Relaxed structures from a DFT study of F at the Σ11 (332)[1-10] symmetric tilt grain boundary in bcc Mo

They can include metastable forms and reference structures, such as a clean host or a free molecule. Learned potentials proposed many of the starting structures, and made any amorphous part.

A slab (FMo152), relaxed in r2SCAN with the first 24 atoms held:
153
Lattice="8.9117 5.225 0 -8.9117 5.225 0 0 0 37.54" pbc="T T F"
Mo -0.002 0.821 16.909
Mo -4.458 6.046 16.909
Mo -0.002 6.046 16.909
Mo 4.454 6.046 16.909
Mo -2.23 2.281 17.808
Mo 2.226 2.281 17.808
Mo -2.23 7.506 17.808
Mo 2.226 7.506 17.808
Mo -4.458 3.699 18.123
Mo -0.002 3.699 18.123
Mo 4.454 3.699 18.123
Mo -0.002 8.924 18.123
Mo -0.002 1.111 19.419
Mo -4.458 6.336 19.419
Mo -0.002 6.336 19.419
Mo 4.454 6.336 19.419
Mo -6.686 4.928 19.713
Mo -2.23 4.928 19.713
Mo 2.226 4.928 19.713
Mo 6.682 4.928 19.713
Mo -4.458 3.476 20.641
Mo -0.002 3.476 20.641
Mo 4.454 3.476 20.641
Mo -0.002 8.701 20.641
Mo -4.458 4.199 6.486
Mo -0.002 4.199 6.486
Mo 4.454 4.199 6.486
Mo -0.002 9.425 6.486
Mo -6.687 5.541 7.046
Mo -2.231 5.541 7.046
Mo 2.225 5.541 7.046
Mo 6.681 5.541 7.046
Mo -0.002 1.808 7.62
Mo -4.458 7.032 7.62
Mo -0.002 7.032 7.62
Mo 4.454 7.032 7.62
Mo -2.228 3.155 8.18
Mo 2.228 3.155 8.18
Mo -2.228 8.38 8.18
Mo 2.228 8.38 8.18
Mo -4.457 4.622 8.909
Mo -0.001 4.622 8.909
Mo 4.455 4.622 8.909
Mo -0.001 9.847 8.909
Mo -6.685 6.011 9.569
Mo -2.229 6.011 9.569
Mo 2.227 6.011 9.569
Mo 6.682 6.011 9.569
Mo 0 2.244 10.251
Mo -4.456 7.469 10.251
Mo 0 7.469 10.251
Mo 4.455 7.469 10.251
Mo -2.231 3.654 10.927
Mo 2.225 3.655 10.927
Mo -2.231 8.879 10.927
Mo 2.225 8.879 10.927
Mo -4.457 5.084 11.63
Mo -0.001 5.084 11.63
Mo 4.455 5.084 11.63
Mo -0.001 10.309 11.63
Mo -6.686 6.516 12.287
Mo -2.23 6.516 12.287
Mo 2.225 6.516 12.287
Mo 6.681 6.516 12.287
Mo -4.459 2.72 12.956
Mo -0.003 2.72 12.955
Mo 4.453 2.72 12.956
Mo -0.003 7.945 12.956
Mo -6.686 4.139 13.64
Mo -2.23 4.139 13.64
Mo 2.226 4.139 13.64
Mo 6.682 4.139 13.64
Mo -0.003 0.336 14.276
Mo -4.459 5.561 14.275
Mo -0.003 5.561 14.276
Mo 4.453 5.561 14.275
Mo -2.23 1.766 14.979
Mo 2.225 1.766 14.979
Mo -2.23 6.991 14.979
Mo 2.226 6.991 14.979
Mo -4.459 3.174 15.62
Mo -0.003 3.174 15.62
Mo 4.453 3.174 15.62
Mo -0.003 8.399 15.62
Mo -6.687 4.621 16.31
Mo -2.231 4.622 16.31
Mo 2.225 4.622 16.31
Mo 6.681 4.621 16.31
Mo -2.233 2.045 21.222
Mo 2.227 2.045 21.222
Mo -2.232 7.27 21.228
Mo 2.226 7.27 21.228
Mo -0.003 0.597 21.92
Mo -4.46 5.824 21.922
Mo -0.003 5.825 21.918
Mo 4.453 5.824 21.922
Mo -6.686 4.416 22.561
Mo -2.23 4.416 22.56
Mo 2.225 4.416 22.56
Mo 6.681 4.416 22.561
Mo -4.459 2.986 23.264
Mo -0.003 2.987 23.254
Mo 4.453 2.986 23.264
Mo -0.003 8.209 23.265
Mo -2.227 1.565 23.902
Mo 2.223 1.565 23.902
Mo -2.23 6.789 23.897
Mo 2.225 6.789 23.898
Mo -0.003 0.146 24.584
Mo -4.456 5.37 24.582
Mo -0.002 5.366 24.589
Mo 4.451 5.37 24.582
Mo -6.685 3.94 25.254
Mo -2.231 3.939 25.254
Mo 2.226 3.939 25.255
Mo 6.681 3.939 25.253
Mo -0.001 2.506 25.928
Mo -4.457 7.734 25.91
Mo -0.001 7.739 25.912
Mo 4.455 7.734 25.911
Mo -6.676 6.298 26.607
Mo -2.231 6.305 26.618
Mo 2.227 6.304 26.617
Mo 6.671 6.299 26.608
Mo -4.455 4.893 27.297
Mo -0.001 4.903 27.285
Mo 4.455 4.892 27.298
Mo 0 10.119 27.285
Mo -2.229 3.433 27.968
Mo 2.226 3.433 27.966
Mo -2.225 8.659 27.978
Mo 2.222 8.659 27.978
Mo -0.001 2.051 28.543
Mo -4.459 7.271 28.635
Mo -0.001 7.267 28.63
Mo 4.457 7.271 28.636
Mo -6.721 5.825 29.358
Mo -2.231 5.797 29.363
Mo 2.229 5.797 29.363
Mo 6.721 5.824 29.359
Mo -0.002 4.417 29.907
Mo -4.468 4.469 29.918
Mo 4.463 4.469 29.917
Mo -0.002 9.717 29.943
Mo -2.2 2.939 30.487
Mo 2.195 2.94 30.488
Mo -2.228 8.193 30.492
Mo 2.224 8.193 30.492
Mo -0.003 6.857 31.043
Mo -4.456 6.849 31.051
Mo 4.449 6.848 31.051
Mo -0.002 1.611 31.229
F -0.001 1.444 33.099

A slab (FMo151), relaxed in r2SCAN with the first 24 atoms held:
152
Lattice="8.9117 5.225 0 -8.9117 5.225 0 0 0 37.54" pbc="T T F"
Mo -0.002 0.821 16.909
Mo -4.458 6.046 16.909
Mo -0.002 6.046 16.909
Mo 4.454 6.046 16.909
Mo -2.23 2.281 17.808
Mo 2.226 2.281 17.808
Mo -2.23 7.506 17.808
Mo 2.226 7.506 17.808
Mo -4.458 3.699 18.123
Mo -0.002 3.699 18.123
Mo 4.454 3.699 18.123
Mo -0.002 8.924 18.123
Mo -0.002 1.111 19.419
Mo -4.458 6.336 19.419
Mo -0.002 6.336 19.419
Mo 4.454 6.336 19.419
Mo -6.686 4.928 19.713
Mo -2.23 4.928 19.713
Mo 2.226 4.928 19.713
Mo 6.682 4.928 19.713
Mo -4.458 3.476 20.641
Mo -0.002 3.476 20.641
Mo 4.454 3.476 20.641
Mo -0.002 8.701 20.641
Mo -4.458 4.199 6.486
Mo -0.002 4.199 6.486
Mo 4.453 4.199 6.486
Mo -0.002 9.424 6.486
Mo -6.687 5.54 7.045
Mo -2.231 5.54 7.045
Mo 2.225 5.54 7.045
Mo 6.681 5.54 7.045
Mo -0.002 1.807 7.619
Mo -4.458 7.032 7.619
Mo -0.002 7.032 7.619
Mo 4.454 7.032 7.619
Mo -2.228 3.155 8.179
Mo 2.228 3.155 8.179
Mo -2.228 8.379 8.18
Mo 2.228 8.379 8.18
Mo -4.457 4.621 8.909
Mo -0.001 4.621 8.909
Mo 4.455 4.622 8.909
Mo -0.001 9.846 8.909
Mo -6.685 6.01 9.569
Mo -2.229 6.01 9.569
Mo 2.227 6.01 9.569
Mo 6.682 6.01 9.569
Mo 0 2.244 10.251
Mo -4.456 7.469 10.251
Mo 0 7.469 10.251
Mo 4.456 7.469 10.251
Mo -2.231 3.654 10.927
Mo 2.225 3.654 10.927
Mo -2.231 8.879 10.927
Mo 2.225 8.879 10.927
Mo -4.457 5.084 11.629
Mo -0.001 5.084 11.63
Mo 4.455 5.084 11.63
Mo -0.001 10.309 11.63
Mo -6.686 6.516 12.287
Mo -2.23 6.516 12.286
Mo 2.226 6.516 12.287
Mo 6.681 6.516 12.287
Mo -4.459 2.72 12.956
Mo -0.003 2.72 12.955
Mo 4.453 2.719 12.955
Mo -0.003 7.944 12.955
Mo -6.686 4.139 13.64
Mo -2.23 4.139 13.64
Mo 2.226 4.138 13.64
Mo 6.682 4.139 13.64
Mo -0.003 0.335 14.275
Mo -4.459 5.56 14.275
Mo -0.003 5.56 14.275
Mo 4.453 5.56 14.276
Mo -2.23 1.766 14.979
Mo 2.226 1.766 14.979
Mo -2.23 6.991 14.979
Mo 2.225 6.991 14.979
Mo -4.459 3.174 15.62
Mo -0.003 3.174 15.62
Mo 4.453 3.174 15.62
Mo -0.003 8.399 15.62
Mo -6.687 4.621 16.31
Mo -2.231 4.621 16.31
Mo 2.225 4.621 16.31
Mo 6.681 4.621 16.31
Mo -2.232 2.045 21.227
Mo 2.225 2.044 21.227
Mo -2.231 7.269 21.226
Mo 2.225 7.27 21.228
Mo -0.001 0.6 21.923
Mo -4.459 5.822 21.921
Mo -0.006 5.824 21.923
Mo 4.452 5.825 21.919
Mo -6.687 4.416 22.559
Mo -2.23 4.418 22.56
Mo 2.224 4.414 22.561
Mo 6.682 4.415 22.562
Mo -4.458 2.983 23.267
Mo -0.003 2.983 23.261
Mo 4.452 2.988 23.257
Mo -0.003 8.21 23.26
Mo -2.233 1.562 23.893
Mo 2.236 1.566 23.905
Mo -2.24 6.792 23.905
Mo 2.227 6.787 23.898
Mo 0.001 0.146 24.585
Mo -4.46 5.37 24.585
Mo -0.003 5.371 24.586
Mo 4.451 5.353 24.588
Mo -6.689 3.938 25.249
Mo -2.228 3.941 25.248
Mo 2.224 3.935 25.253
Mo 6.68 3.938 25.252
Mo -0.001 2.505 25.901
Mo -0.006 7.733 25.904
Mo 4.456 7.733 25.913
Mo -4.455 7.731 25.95
Mo -6.676 6.31 26.626
Mo -2.24 6.308 26.623
Mo 2.238 6.304 26.615
Mo 6.676 6.305 26.608
Mo -4.457 4.887 27.285
Mo 0.008 4.884 27.282
Mo 4.466 4.878 27.296
Mo -0.008 10.116 27.284
Mo -2.215 3.442 27.958
Mo 2.228 3.438 27.985
Mo -2.226 8.668 27.989
Mo 2.215 8.666 27.952
Mo -0.004 2.035 28.609
Mo 0 7.255 28.61
Mo 4.462 7.277 28.639
Mo -4.454 7.262 28.7
Mo -2.273 5.839 29.324
Mo 2.249 5.821 29.307
Mo -6.643 5.857 29.331
Mo 6.655 5.815 29.35
Mo -4.462 4.445 29.853
Mo 0.039 4.452 29.906
Mo -0.015 9.685 29.903
Mo 4.448 4.445 29.956
Mo -2.218 2.988 30.468
Mo 2.147 2.972 30.534
Mo -2.121 8.207 30.461
Mo 2.21 8.203 30.463
Mo -0.035 1.614 31.039
Mo 0.035 6.833 31.033
Mo 4.468 6.922 31.063
F 3.611 3.664 31.811
